Relaxed structures: Au3Hf on amorphous HfO2

The learned potential PET-MAD made the oxide and the electrode by melting and quenching. DFT then relaxed the atoms toward forces of 0.1 eV/Å.

A periodic stack of oxide and electrode (Au50Hf58O84), relaxed in r2SCAN:
192
Lattice="10.5 0 0 0 10.5 0 0 0 26.9311" pbc="T T T"
O 8.559 3.268 0.107
Hf 3.685 5.963 0.245
Hf 5.195 0.373 0.318
O 6.746 9.455 0.871
O 0.859 2.447 0.996
Hf 6.65 7.291 1.065
O 10.374 7.957 1.207
O 0.344 4.992 1.497
O 8.672 0.966 1.682
O 3.126 4.525 1.703
O 5.234 6.024 1.68
O 2.804 7.133 1.731
O 4.276 9.742 1.709
O 1.577 10.252 1.72
Hf 10.072 9.854 2.041
O 5.783 1.39 2.059
O 8.304 6.681 2.368
Hf 1.583 3.576 2.558
Hf 10.272 6.488 2.656
Hf 2.867 8.914 2.793
Hf 6.583 9.991 2.946
O 6.303 8.012 2.981
O 2.631 2 3.335
Hf 3.933 5.699 3.274
O 8.581 9.213 3.271
Hf 8.798 2.182 3.408
O 0.81 8.093 3.539
O 10.286 0.668 3.65
Hf 4.631 2.031 3.58
O 5.097 4.018 3.638
O 10.349 3.494 3.662
O 1.987 5.146 3.974
O 3.846 7.594 4.105
O 4.97 0.091 4.169
O 7.52 0.921 4.275
O 7.678 3.673 4.375
Hf 7.811 7.461 4.368
O 9.473 5.986 4.531
O 2.201 9.938 4.589
Hf 1.218 1.234 5.02
O 6.994 9.211 5.232
O 6.247 6.47 5.266
O 9.568 2.08 5.514
O 5.375 2.246 5.511
Hf 6.028 4.247 5.55
O 4.125 5.231 5.549
Hf 0.973 8.524 5.516
Hf 8.852 10.356 5.525
Hf 9.313 4.221 5.557
O 9.424 8.36 5.596
O 2.12 2.854 5.714
Hf 5.783 0.194 6.066
Hf 2.201 4.784 6.054
Hf 4.441 7.351 6.068
O 2.229 7.074 6.186
O 0.336 10.356 6.231
O 4.56 9.23 6.524
O 7.776 4.878 6.746
O 0.325 4.465 6.915
O 7.678 0.346 7.095
Au 6.005 2.955 8.412
Au 2.553 1.674 8.574
Au 3.461 4.252 8.601
Hf 7.327 5.469 8.676
Au 1.948 6.732 8.737
Au 4.808 6.682 8.821
Au 4.851 0.134 8.877
Hf 0.563 3.776 8.864
Hf 7.675 0.52 9.114
Au 2.031 9.577 9.138
Au 10.453 1.065 9.236
Au 9.612 8.903 9.381
Au 8.494 3.206 9.646
Au 9.954 6.15 9.808
Au 6.781 8.378 9.847
Hf 4.49 2.162 10.623
Au 5.259 4.861 10.898
Hf 4.064 8.85 10.901
Hf 2.401 5.427 11.064
Au 1.743 2.712 11.311
Au 1.406 8.026 11.411
Au 7.754 6.126 11.522
Au 9.051 1.266 11.699
Au 6.384 0.265 11.791
Hf 9.75 4.157 11.999
Hf 8.751 8.873 12.058
Au 0.909 0.028 12.316
Au 6.896 3.075 12.361
Au 3.639 0.429 12.722
Au 6.192 8.18 12.854
Au 3.603 7.035 13.034
Au 4.011 3.379 13.092
Au 10.085 6.734 13.112
Au 1.612 4.834 13.552
Hf 5.928 5.5 13.61
Au 0.328 2.331 13.837
Hf 8.14 1.26 14.36
Au 8.469 4.193 14.476
Au 9.63 9.293 14.67
Au 5.609 0.153 14.875
Au 1.924 9.87 15.043
Au 5.863 2.969 15.225
Hf 1.541 7.111 15.283
Au 3.089 1.924 15.351
Au 3.736 5.166 15.423
Hf 7.225 8.308 15.35
Au 4.26 8.265 15.498
Au 9.394 6.5 15.798
Au 10.258 1.158 16.202
Au 0.866 4.357 16.163
Au 6.642 5.746 16.181
Au 7.78 2.427 17.167
Hf 5.116 1.564 17.575
Au 6.146 9.53 17.566
Au 0.587 8.55 17.688
Au 2.784 6.8 17.821
Au 2.623 2.918 17.975
Au 3.409 9.703 17.961
Au 4.8 4.911 18.113
Hf 8.639 10.464 18.091
Au 8.464 7.708 18.202
Au 10.235 3.095 18.441
Hf 0.056 5.865 18.411
Au 1.043 0.6 18.625
Au 7.892 4.939 18.551
Hf 6.022 7.199 19.386
O 5.318 1.748 19.665
O 8.334 0.261 20.075
Hf 4.151 3.309 20.263
O 0.207 5.641 20.469
O 6.019 9.009 20.554
Hf 6.381 0.439 20.783
Hf 1.077 3.691 20.897
O 2.819 4.772 20.89
O 7.203 6.721 21.042
O 4.745 6.992 20.995
Hf 10.084 0.235 21.129
O 2.708 2.246 21.237
O 10.328 2.187 21.515
O 1.486 10.126 21.546
Hf 9.132 6.371 21.564
O 5.292 4.254 21.708
O 9.777 8.651 21.827
O 7.086 1.819 22.14
O 8.623 4.505 22.151
Hf 3.882 5.776 22.3
Hf 6.189 7.963 22.314
O 4.906 0.568 22.357
Hf 2.965 0.668 22.565
Hf 1.212 8.398 22.653
Hf 6.909 3.706 22.75
O 2.151 6.658 22.767
O 7.061 9.765 22.838
O 0.905 3.901 22.931
O 9.636 0.499 23.126
O 10.245 6.517 23.336
O 7.871 7.36 23.389
O 2.95 9.248 23.393
Hf 9.91 2.55 23.59
O 4.821 7.289 23.626
O 3.328 4.648 23.911
Hf 8.864 9.188 23.889
Hf 6.42 0.891 24.083
O 2.534 1.63 24.215
O 5.43 2.753 24.267
O 7.009 4.957 24.346
Hf 1.317 5.398 24.274
O 0.422 8.963 24.331
O 7.972 2.51 24.37
O 9.794 4.33 24.772
Hf 8.668 6.167 24.934
Hf 3.859 8.474 25.087
O 7.954 10.472 25.14
Hf 3.594 3.092 25.175
O 5.087 10.155 25.242
O 10.469 1.925 25.56
O 2.466 6.925 25.626
O 9.007 8.049 25.619
O 1.913 4.114 25.912
Hf 6.762 3.851 26.001
O 0.1 6.121 26
Hf 0.548 8.128 26.248
O 2.288 9.452 26.165
O 6.566 1.699 26.379
O 4.828 4.318 26.404
O 4.97 7.474 26.541
Hf 8.673 1.233 26.562
Hf 10.496 3.957 26.709
O 7.508 5.802 26.656
Hf 1.606 0.766 26.826
O 3.51 1.565 26.777
O 10.199 10.235 26.897

A periodic stack of oxide and electrode (Au50Hf58O84), relaxed in r2SCAN:
192
Lattice="10.5 0 0 0 10.5 0 0 0 26.6796" pbc="T T T"
O 4.916 1.536 0.13
O 6.856 9.392 0.137
O 1.012 1.327 0.155
O 9.633 8.324 0.277
Hf 7.824 0.633 0.39
O 7.384 2.56 0.83
Hf 2.742 7.88 0.823
O 1.368 6.14 0.857
O 4.025 9.522 0.941
O 4.971 3.904 1.259
O 2.874 1.573 1.683
O 4.449 7.082 1.689
O 7.34 7.572 1.733
O 9.24 0.228 1.82
O 9.944 3.739 1.783
O 1.522 8.848 1.95
Hf 5.732 8.839 1.853
Hf 0.738 1.922 2.12
O 6.463 0.275 2.206
Hf 4.761 2.006 2.255
O 6.928 5.173 2.329
Hf 10.111 8.706 2.286
Hf 0.638 5.245 2.646
O 9.667 6.714 2.614
Hf 4.837 5.348 2.697
Hf 8.105 3.58 2.769
O 1.527 3.433 3.139
O 2.592 5.884 3.367
O 4.127 3.614 3.486
O 1.011 0.673 3.641
Hf 7.681 6.753 3.636
O 9.325 2.082 3.731
O 8.648 8.977 3.748
Hf 7.967 0.447 3.792
O 6.662 2.324 3.777
O 5.977 8.336 3.84
O 4.181 0.991 3.916
O 8.671 4.885 4.175
O 0.641 8.357 4.225
O 5.79 5.832 4.45
Hf 2.55 0.004 4.894
Hf 2.707 3.931 4.858
O 0.717 5.206 4.853
O 3.324 8.566 5.027
Hf 1.959 6.949 5.182
O 6.552 10.495 5.185
Hf 0.031 1.626 5.436
O 9.097 0.228 5.527
Hf 5.381 1.635 5.526
O 2.037 2.163 5.53
O 8.521 7.18 5.495
Hf 9.851 8.77 5.676
Hf 5.264 8.947 5.695
O 3.259 5.615 5.944
O 4.607 3.437 5.962
Hf 9.418 5.413 6.11
O 1.001 10.29 6.136
O 4.153 0.166 6.218
Hf 5.492 5.236 6.369
O 9.708 3.206 6.469
O 0.425 7.183 6.498
O 7.435 4.97 6.55
O 5.403 7.302 6.912
Au 6.608 2.266 8.204
Au 1.007 0.975 8.345
Hf 9.36 2.897 8.424
Au 6.205 10.109 8.396
Au 9.027 10.32 8.44
Au 10.031 5.485 8.903
Hf 5.587 7.579 8.918
Au 8.347 7.676 8.89
Au 3.801 1.882 9.059
Au 1.593 3.596 9.062
Au 4.092 4.817 9.074
Au 6.811 4.962 9.068
Au 2.813 7.258 9.42
Au 1.124 9.366 10.124
Au 3.919 9.816 10.14
Au 8.721 1.493 10.907
Hf 0.98 1.566 11.031
Au 6.098 2.326 11.033
Au 8.571 4.225 11.149
Hf 9.081 9.287 11.099
Au 0.362 6.983 11.295
Au 6.483 10.127 11.334
Au 3.52 3.016 11.682
Au 0.899 4.263 11.732
Hf 5.784 4.964 11.688
Au 7.97 6.785 11.738
Au 5.185 7.708 11.74
Au 3.113 5.848 11.881
Hf 2.521 8.661 12.415
Au 10.382 0.063 13.209
Au 2.657 0.896 13.272
Hf 5.336 1.966 13.642
Au 8.098 2.603 13.604
Hf 9.613 5.217 13.575
Au 4.862 9.712 13.784
Au 9.422 8.092 13.854
Au 0.43 2.655 14.09
Hf 2.823 4.316 14.236
Au 1.343 6.704 14.247
Hf 6.777 7.564 14.183
Au 7.542 10.435 14.175
Au 4.056 7.044 14.43
Au 5.674 4.679 14.47
Au 2.534 9.237 15.457
Au 8.193 5.742 15.729
Hf 2.086 1.493 16.044
Au 10.46 10.044 16.046
Au 4.626 2.548 16.222
Hf 8.747 3.035 16.196
Hf 5.572 -0.001 16.302
Au 0.867 4.26 16.461
Hf 0.182 7.369 16.612
Au 5.633 6.609 16.738
Au 7.907 8.315 16.706
Au 8.158 0.53 17.078
Au 3.534 4.836 17.2
Au 6.565 3.994 17.609
Au 2.809 7.403 17.661
Au 0.109 1.83 17.922
Au 3.343 0.13 18.057
Au 9.209 5.109 18.186
Au 5.391 8.791 18.345
Au 0.868 9.764 18.988
Au 9.82 7.612 19.114
Hf 1.493 5.186 19.215
Hf 7.328 1.913 19.331
O 7.395 0.099 20.076
O 2.002 3.387 20.057
O 8.807 2.93 20.193
O 5.442 2.038 20.299
Hf 2.993 8.512 20.308
Hf 3.258 1.688 20.418
O 2.15 6.527 20.639
O 4.902 8.027 20.79
O 6.229 4.711 20.887
Hf 8.371 5.027 20.889
O 0.087 4.893 21.019
O 7.481 6.905 21.144
O 1.452 1.104 21.176
Hf 0.248 2.755 21.242
Hf 5.852 10.125 21.183
O 3.833 10.358 21.175
O 9.999 8.1 21.701
Hf 5.574 6.45 21.835
Hf 0.282 10.063 22.031
O 9.637 1.326 22.213
Hf 5.763 3.172 22.173
Hf 0.789 6.558 22.228
O 1.99 8.553 22.182
O 3.79 2.578 22.258
O 6.508 1.198 22.441
O 7.987 3.694 22.418
Hf 8.296 7.849 22.808
O 6.522 9.002 22.807
O 4.599 4.881 22.935
O 9.261 5.932 22.909
O 1.049 2.969 23.073
O 9.103 9.755 23.305
O 4.322 7.481 23.434
O 6.729 6.253 23.537
Hf 8.129 1.454 23.63
O 1.863 5.49 23.577
Hf 2.872 3.635 23.786
O 1.048 10.344 23.916
O 6.524 3.136 24.237
Hf 2.685 8.597 24.18
Hf 8.152 4.686 24.278
O 0.636 7.598 24.281
O 9.19 2.966 24.629
Hf 4.884 6.075 24.802
Hf 6.04 9.313 24.849
O 4.131 9.885 24.839
O 2.693 1.883 24.915
O 8.222 8.168 24.866
Hf 0.557 2.035 24.983
O 6.952 0.6 25.073
Hf 10.144 9.242 25.182
O 4.159 4.246 25.365
O 1.191 3.902 25.521
O 9.406 0.623 25.561
Hf 0.93 5.822 25.57
O 3.005 6.956 25.581
O 9.365 5.762 25.691
O 5.857 7.497 25.839
O 6.821 5.157 25.895
O 1.853 9.253 26.033
Hf 5.786 3.269 26.213
Hf 3.029 0.619 26.519
Hf 7.856 7.053 26.527

A periodic stack of oxide and electrode (Au50Hf58O84), relaxed in r2SCAN:
192
Lattice="10.5 0 0 0 10.5 0 0 0 26.8516" pbc="T T T"
Hf 2.833 6.595 0.04
Hf 2.338 10.239 0.018
O 7.771 2.069 0.394
Hf 5.614 9.184 0.503
O 2.283 1.949 0.573
Hf 1.232 3.778 0.691
O 9.144 6.012 0.73
Hf 9.243 0.65 0.935
O 10.086 2.758 1.002
O 2.036 8.43 1.135
Hf 8.339 3.979 1.24
O 6.808 7.667 1.151
O 4.64 2.65 1.251
O 6.693 5.174 1.335
Hf 0.028 7.304 1.32
O 3.915 10.446 1.35
O 1.41 5.723 1.474
O 9.632 9.138 1.549
Hf 6.181 1.458 1.688
O 3.928 6.078 1.731
O 7.335 10.233 1.87
O 4.945 8.499 2.388
O 2.291 3.609 2.548
Hf 3.203 1.787 2.58
Hf 5.746 6.59 2.623
O 1.818 0.18 2.707
O 7.378 2.692 2.775
O 9.261 4.521 2.922
Hf 3.121 8.975 2.925
O 9.541 0.879 3.038
O 9.82 7.257 3.32
Hf 8.54 9.178 3.336
O 4.994 1.123 3.41
Hf 2.742 5.432 3.46
O 1.931 7.438 3.547
O 7.341 7.616 3.704
O 6.47 5.246 4.005
Hf 8.449 5.832 4.09
Hf 0.606 0.7 4.306
O 4.263 6.629 4.288
O 7.533 0.085 4.55
Hf 8.178 2.081 4.496
O 2.386 1.714 4.579
O 10.38 9.368 4.67
O 4.058 3.969 4.787
O 3.738 9.434 4.772
O 1.278 5.308 4.886
Hf 0.619 7.384 5.107
Hf 5.483 0.089 5.163
O 10.096 2.245 5.214
O 8.227 4.05 5.376
O 6.485 2.154 5.708
Hf 6.019 4.259 5.675
O 9.599 6.163 5.703
O 5.85 8.851 6.041
Hf 3.225 2.717 6.124
Hf 10.354 4.211 6.126
Hf 4.363 7.636 6.066
O 2.182 7.753 6.426
O 4.418 1.063 6.58
O 5.439 5.905 6.732
O 1.53 3.359 6.761
O 4.799 3.533 7.331
Au 9.67 8.982 7.318
Hf 5.844 1.849 8.031
Au 8.596 1.081 8.302
Au 7.889 3.967 8.351
Hf 1.714 8.121 8.38
Au 10.195 5.764 8.612
Au 0.941 0.33 8.711
Hf 5.251 5.103 8.71
Au 7.833 7.176 8.796
Au 3.706 10.4 8.818
Au 0.177 3.06 8.937
Au 6.506 9.647 8.902
Au 2.442 5.386 8.982
Au 4.4 7.731 8.972
Au 3.179 2.669 9.683
Hf 9.275 9.359 9.94
Au 6.073 2.866 10.633
Hf 8.878 2.46 10.915
Au 7.979 5.259 10.901
Au 0.777 7.069 10.862
Au 1.863 9.691 11.135
Hf 6.296 7.876 11.165
Hf 4.379 0.756 11.269
Au 7.133 0.232 11.395
Au 1.256 2.054 11.624
Hf 2.649 4.657 11.654
Au 5.301 5.342 11.756
Au 3.484 7.493 11.933
Au 10.345 4.699 12.099
Au 8.89 7.697 12.139
Au 9.79 10.476 12.401
Au 4.786 2.91 13.215
Au 5.21 9.424 13.209
Hf 7.444 4.153 13.424
Au 3.047 0.636 13.695
Au 9.726 2.548 13.793
Au 1.745 6.16 13.794
Au 6.586 6.848 13.755
Hf 1.359 8.896 13.75
Au 7.058 1.315 13.928
Au 2.257 3.427 14.232
Hf 7.896 9.233 14.388
Hf 4.255 5.466 14.628
Au 9.809 7.079 14.684
Au 1.051 1.311 15.566
Hf 5.059 0.598 15.694
Au 6.031 3.329 15.706
Hf 0.147 4.494 15.704
Au 7.994 5.452 15.794
Au 5.217 8.166 15.805
Au 10.119 9.486 15.96
Hf 8.749 1.5 16.208
Au 2.708 9.519 16.196
Au 1.342 7.159 16.598
Au 2.769 4.66 17.004
Au 7.221 9.852 17.086
Au 5.488 5.545 17.168
Au 3.068 1.932 17.577
Au 8.059 3.598 17.849
Au 0.274 2.702 17.934
Au 5.901 1.755 18.037
Au 10.247 5.505 18.134
Hf 3.613 7.317 18.141
Au 9.52 0.119 18.461
Au 4.272 9.98 18.533
Au 6.45 7.678 18.584
O 3.302 6.961 20.056
O 3.76 3.572 20.427
Hf 4.061 1.681 20.477
O 0.02 6.167 20.485
O 0.132 9.44 20.515
O 6.158 2.11 20.595
O 0.967 2.468 20.568
O 8.993 3.809 20.825
O 6.14 5.398 21.05
Hf 0.083 0.789 21.217
Hf 0.395 4.271 21.198
O 2.712 0.215 21.324
Hf 3.455 8.757 21.327
O 5.711 9.388 21.345
Hf 3.988 5.304 21.353
Hf 6.512 7.495 21.353
Hf 7.231 3.716 21.454
Hf 10.326 7.771 21.531
O 8.645 0.827 21.64
O 8.343 8.069 21.946
Hf 6.669 0.644 21.997
O 2.159 5.035 22.123
O 4.49 7.178 22.219
O 1.743 8.156 22.279
O 4.597 1.304 22.45
O 0.892 0.894 23.085
O 6.886 2.508 23.162
O 0.195 3.938 23.18
O 7.818 4.85 23.161
O 4.497 4.625 23.252
O 0.016 6.512 23.392
O 6.533 7.393 23.401
Hf 2.974 0.642 23.498
O 3.867 9.265 23.453
O 9.955 9.087 23.793
O 6.965 10.394 23.839
Hf 2.071 4.482 24.104
Hf 7.98 8.592 24.176
O 2.756 2.65 24.301
Hf 6.17 4.388 24.293
Hf 1.203 7.861 24.293
Hf 9.429 5.027 24.446
Hf 4.758 7.641 24.352
O 2.854 6.559 24.646
Hf 10.302 0.377 24.764
O 9.163 1.997 24.762
O 1.689 9.748 24.933
O 8.643 6.923 25.111
Hf 7.294 1.427 25.182
O 5.713 2.838 25.439
O 3.609 0.655 25.529
O 5.539 5.911 25.482
O 0.547 4.465 25.635
O 6.428 8.362 25.617
O 7.906 4.482 25.815
O 8.574 10.246 25.851
Hf 3.888 2.55 26.174
O 0.897 7.247 26.202
O 2.962 4.44 26.318
O 3.99 8.256 26.334
Hf 7.269 6.433 26.533
O 5.977 0.521 26.648
O 0.419 0.414 26.72

A periodic stack of oxide and electrode (Au50Hf58O84), relaxed in r2SCAN:
192
Lattice="10.5 0 0 0 10.5 0 0 0 26.7557" pbc="T T T"
O 9.45 0.432 0.01
Hf 3.244 7.054 0.368
Hf 3.208 2.019 0.505
O 4.386 0.303 0.581
Hf 7.114 7.291 0.628
O 1.294 1.311 0.883
O 8.479 2.704 0.898
O 7.067 10.313 1.014
O 5.148 7.717 1.112
O 3.891 5.228 1.151
O 8.998 6.432 1.234
O 1.454 6.338 1.336
O 5.382 3.017 1.381
O 6.708 5.307 1.44
O 0.44 9.227 1.461
Hf 6.964 1.674 1.844
O 2.932 8.511 1.813
Hf 8.848 4.521 1.892
Hf 8.947 9.546 1.879
O 0.26 3.59 2.054
Hf 4.756 9.525 2.225
O 2.831 2.891 2.39
Hf 2.118 4.817 2.443
O 7.477 8.188 2.452
O 8.444 0.646 3.008
Hf 5.46 4.609 3.031
O 5.578 0.819 3.07
O 7.36 3.419 3.13
O 3.093 0.077 3.217
Hf 1.542 9.255 3.223
O 9.698 8.697 3.636
Hf 0.793 2.398 3.716
O 9.043 5.445 3.715
O 3.64 5.453 3.694
O 0.504 0.436 3.824
O 6.158 6.197 4.136
O 5.012 8.78 4.078
Hf 8.08 7.245 4.184
Hf 4.079 1.547 4.312
O 1.168 4.466 4.256
O 9.543 2.693 4.637
O 5.333 3.22 4.571
O 2.162 7.996 4.744
Hf 4.226 7.113 4.838
Hf 9.137 10.394 4.913
O 2.416 2.471 5.065
Hf 7.426 2.833 5.115
O 7.636 8.95 5.194
Hf 9.873 4.867 5.563
O 7.514 0.934 5.736
O 4.633 0.556 5.821
O 9.396 6.904 5.769
O 10.464 9.629 6.105
Hf 2.343 4.27 6.211
O 8.053 4.269 6.195
Hf 6.034 9.743 6.165
O 1.093 5.835 6.282
O 3.723 5.836 6.408
Hf 0.667 7.827 6.4
O 5.15 7.882 6.519
O 0.499 3.48 6.823
Hf 4.221 6.912 8.098
Au 7.638 9.357 8.394
Au 2.253 8.865 8.533
Au 2.617 1.117 8.7
Hf 0.426 2.92 8.725
Au 5.412 2.16 8.764
Au 3.189 3.817 8.793
Au 4.873 9.959 8.868
Au 9.888 7.919 8.994
Au 8.072 2.829 9.129
Au 1.678 6.163 9.116
Au 9.622 0.454 9.366
Au 9.552 5.207 9.419
Au 5.501 5.085 9.598
Au 6.085 7.792 10.183
Hf 6.888 0.439 10.61
Au 1.077 1.215 11.08
Au 1.07 4.066 11.211
Au 3.617 8.768 11.189
Au 7.519 5.717 11.301
Hf 0.766 8.903 11.257
Au 3.974 1.106 11.448
Au 8.493 8.598 11.438
Au 6.328 2.978 11.492
Hf 8.998 3.337 11.804
Au 3.821 4.002 11.779
Au 2.236 6.503 11.881
Au 9.972 6.278 12.318
Au 9.153 0.594 12.432
Hf 5.014 6.498 12.404
Au 5.921 9.473 12.787
Au 2.246 10.178 13.289
Hf 1.958 2.532 13.356
Hf 5.431 1.683 13.789
Au 7.509 7.363 13.878
Au 10.33 8.714 13.942
Au 6.532 4.613 13.981
Au 1.335 5.022 14.292
Au 8.165 2.405 14.381
Au 3.117 7.194 14.46
Au 3.968 4.082 14.694
Hf 9.185 5.138 14.702
Hf 7.853 10.107 14.739
Au 0.203 1.117 15.01
Au 4.712 9.539 15.332
Au 3.242 1.385 15.532
Hf 5.526 6.731 15.722
Hf 1.889 9.388 15.91
Au 0.529 6.969 16.218
Hf 1.61 3.53 16.63
Au 8.233 6.91 16.643
Au 6.401 1.569 16.691
Au 9.62 9.506 16.782
Au 6.779 4.383 17.094
Au 9.564 4.384 17.311
Au 6.869 9.393 17.335
Hf 9.078 1.693 17.358
Au 4.01 4.804 17.404
Au 3.111 7.429 17.399
Au 1.403 0.888 17.804
Au 4.063 2.103 18.173
Au 5.782 7.105 18.347
Hf 4.221 9.68 18.304
Au 1.372 5.52 18.476
O 8.798 1.595 19.332
Au 1.529 3.054 19.596
Hf 5.756 4.396 19.669
O 0.374 9.444 20.09
O 4.062 8.954 20.252
Hf 10.496 0.794 20.366
O 7.585 4.089 20.461
O 3.964 4.806 20.629
O 6.057 6.223 20.632
Hf 3.883 6.827 20.72
O 1.949 6.902 20.664
O 5.523 2.631 20.789
Hf 7.51 2.055 20.95
Hf 0.169 7.741 21.042
O 8.567 7.981 21.127
O 9.908 5.738 21.284
O 6.246 10.493 21.281
O 8.749 0.378 21.53
Hf 3.592 2.986 21.495
O 3.182 1.006 21.567
Hf 7.862 5.986 21.561
O 9.676 2.803 21.847
Hf 0.594 4.236 21.845
Hf 4.385 9.994 21.954
O 0.596 0.667 22.326
Hf 7.542 9.297 22.28
O 4.031 7.136 22.745
O 0.554 8.088 22.887
O 7.357 2.007 22.992
O 7.048 7.321 22.983
O 2.016 2.937 23.13
O 7.766 4.798 23.11
O 1.785 5.443 23.148
O 4.457 3.705 23.222
O 2.839 9.456 23.32
Hf 9.455 1.383 23.354
O 5.585 9.253 23.5
Hf 2.135 0.875 23.568
O 4.343 1.008 23.754
Hf 2.104 7.489 23.896
O 8.493 10.081 23.938
Hf 5.785 2.446 24.145
Hf 5.557 7.225 24.302
Hf 2.796 4.343 24.62
O 9.457 2.944 24.747
O 0.421 0.925 24.816
O 9.616 6.372 24.815
Hf 8.453 4.768 24.901
O 4.447 5.604 25.201
Hf 4.584 10.094 25.283
O 6.269 0.827 25.395
O 3.812 8.132 25.385
O 6.831 3.521 25.485
O 2.69 0.425 25.613
O 1.994 6.069 25.589
O 6.872 6.056 25.71
O 1.125 8.337 25.703
O 6.353 8.594 25.749
O 4.258 3.024 25.758
Hf 7.782 10.058 25.812
O 1.797 3.28 26.104
Hf 0.881 10.191 26.438
Hf 10.449 6.731 26.526
Hf 10.345 2.594 26.616
Hf 5.515 4.515 26.603
O 9.826 4.606 26.665
O 8.77 8.449 26.727

A periodic stack of oxide and electrode (Au50Hf58O84), relaxed in r2SCAN:
192
Lattice="10.5 0 0 0 10.5 0 0 0 27.1256" pbc="T T T"
Hf 10.298 9.269 0.355
Hf 7.585 1.405 0.498
O 7.727 5.314 0.699
Hf 1.661 1.54 0.807
O 5.902 2.491 0.969
O 8.846 7.93 0.984
O 8.707 10.391 1.185
O 8.995 2.685 1.288
O 2.489 5.51 1.445
O 6.078 10.408 1.363
O 6.455 7.505 1.5
O 10.254 4.862 1.584
O 5.33 5.024 1.604
O 0.924 7.973 1.571
O 3.47 9.687 1.721
O 0.831 10.46 1.744
Hf 7.528 9.101 2.268
O 0.993 2.639 2.399
Hf 7.038 5.792 2.54
Hf 0.963 6.096 2.475
O 3.351 1.869 2.6
Hf 4.986 3.28 2.587
Hf 1.776 9.216 3.022
Hf 4.725 0.063 3.125
Hf 9.685 3.391 3.085
O 6.657 3.945 3.479
O 8.799 5.228 3.56
O 6.042 9.311 3.769
O 5.567 1.724 3.923
O 8.536 9.662 3.92
O 8.468 1.965 3.968
Hf 2.152 2.966 4.031
O 3.797 4.221 3.999
O 0.946 4.637 4.041
O 1.306 7.452 4.034
O 7.36 7.162 4.095
O 3.347 9.738 4.414
O 0.615 9.907 4.533
O 0.315 2.39 4.89
Hf 9.536 0.584 5.134
Hf 6.892 2.673 5.191
Hf 8.037 5.757 5.54
Hf 7.28 8.827 5.461
O 4.189 7.069 5.682
Hf 0.303 8.033 5.731
O 6.193 4.714 5.802
Hf 4.268 5.163 5.813
O 8.691 3.807 5.912
O 7.497 0.856 6.08
O 2.491 3.688 6.108
O 10.095 6.083 6.055
Hf 0.241 4.083 6.271
Hf 3.664 8.894 6.269
O 9.236 9.236 6.252
O 5.624 9.551 6.434
O 7.467 7.246 6.645
O 5.207 2.247 6.687
O 1.838 8.264 6.783
Au 1.348 0.756 7.454
Hf 6.052 0.668 7.665
Hf 3.402 2.68 7.734
Au 9.453 2.098 7.826
Au 4.725 5.033 8.551
Au 9.169 9.676 8.786
Au 3.592 10.399 8.765
Au 1.032 3.927 8.988
Au 6.117 8.968 9.465
Au 3.501 7.423 9.559
Au 7.702 1.403 9.826
Au 8.396 7.106 9.817
Au 5.31 2.651 10.04
Hf 0.104 1.385 10.096
Au 8.93 4.041 10.11
Au 1.193 9.339 10.088
Au 0.827 6.47 10.152
Au 2.724 1.963 10.569
Hf 3.12 4.827 10.75
Au 6.288 5.197 10.954
Hf 5.034 0.211 11.322
Hf 8.187 9.547 11.34
Au 0.723 3.448 11.947
Au 5.593 7.779 11.927
Hf 9.262 5.852 12.123
Hf 2.829 8.107 12.125
Hf 7.305 2.831 12.187
Au 10.44 8.359 12.455
Au 9.488 1.194 12.619
Au 2.525 0.284 12.797
Au 4.533 2.707 12.788
Au 1.443 5.913 12.976
Au 4.241 5.674 13.182
Au 6.852 0.285 13.462
Au 7.778 7.961 13.682
Au 7.205 5.173 13.759
Au 4.491 9.282 14.172
Au 1.289 2.358 14.494
Au 9.969 4.494 14.525
Au 0.33 10.164 14.659
Au 6.585 2.727 15.009
Au 2.132 8.032 15.01
Hf 9.985 7.353 15.164
Au 3.872 2.852 15.409
Hf 2.333 5.184 15.432
Hf 9.158 1.808 15.496
Au 5.282 5.356 15.785
Hf 2.826 0.308 15.939
Hf 6.103 7.956 16.03
Au 8.441 9.626 16
Au 5.797 0.264 16.18
Hf 7.992 4.692 16.508
Au 3.487 7.049 17.247
Au 1.66 3.035 17.264
Au 0.194 5.499 17.259
Au 0.307 0.226 17.458
Au 8.416 7.229 17.555
Au 6.833 2.391 17.831
Au 9.559 2.802 18.026
Au 4.07 1.905 18.145
Au 0.836 8.111 18.125
Au 3.915 9.683 18.173
Au 3.594 4.609 18.578
Au 6.265 5.104 18.575
Au 5.85 7.829 18.693
Hf 1.744 0.019 19.869
O 1.664 1.847 20.48
Hf 7.539 3.538 20.504
O 9.407 3.959 20.57
O 8.802 7.874 20.674
O 7.664 1.509 20.913
O 2.164 8.8 20.951
O 10.454 10.178 20.953
Hf 4.815 5.071 21.13
O 4.946 7.182 21.124
Hf 0.242 7.901 21.142
O 6.006 9.585 21.194
O 3.686 0.413 21.276
O 5.616 3.14 21.254
O 0.663 6.018 21.292
O 6.821 5.491 21.627
Hf 7.117 7.791 21.617
Hf 5.639 1.125 21.739
Hf 4.062 8.865 21.744
O 3.112 4.144 21.854
Hf 8.924 0.34 22
Hf 2.496 2.172 22.191
Hf 10.066 4.67 22.289
O 0.748 3.039 22.826
O 8.078 9.251 22.837
O 8.086 3.703 22.976
O 8.847 6.225 23.06
O 4.334 1.858 23.203
O 0.325 8.278 23.207
O 6.912 0.948 23.329
O 4.726 5.593 23.325
O 3.006 7.756 23.312
Hf 2.658 5.182 23.551
O 4.996 9.284 23.592
O 1.865 0.608 23.744
O 9.576 1.194 23.659
Hf 6.958 5.359 23.748
O 6.556 7.383 23.681
O 0.763 5.578 23.849
Hf 1.797 9.151 24.335
Hf 7.941 2.336 24.516
O 2.546 3.334 24.542
Hf 6.929 9.676 24.546
Hf 9.963 6.928 24.719
Hf 4.627 7.445 24.677
Hf 0.707 2.057 24.803
O 5.988 3.466 24.772
O 9.693 3.285 25.123
Hf 4.333 2.264 25.152
O 3.103 6.075 25.363
O 8.385 5.717 25.483
O 8.457 8.384 25.472
O 5.438 0.631 25.633
O 3.33 8.86 25.738
O 7.931 0.63 25.774
O 5.858 6.022 25.809
O 0.593 8.435 25.767
O 5.894 8.594 26.105
O 0.341 5.741 26.338
O 0.535 0.633 26.389
O 7.667 3.149 26.425
O 3.261 1.141 26.737
O 4.019 3.772 26.652
Hf 2.232 4.913 26.733
Hf 7.391 7.216 26.744
O 1.117 3.155 26.796
Hf 5.973 4.29 26.891
Hf 9.426 4.316 26.924
Hf 4.455 9.967 26.976
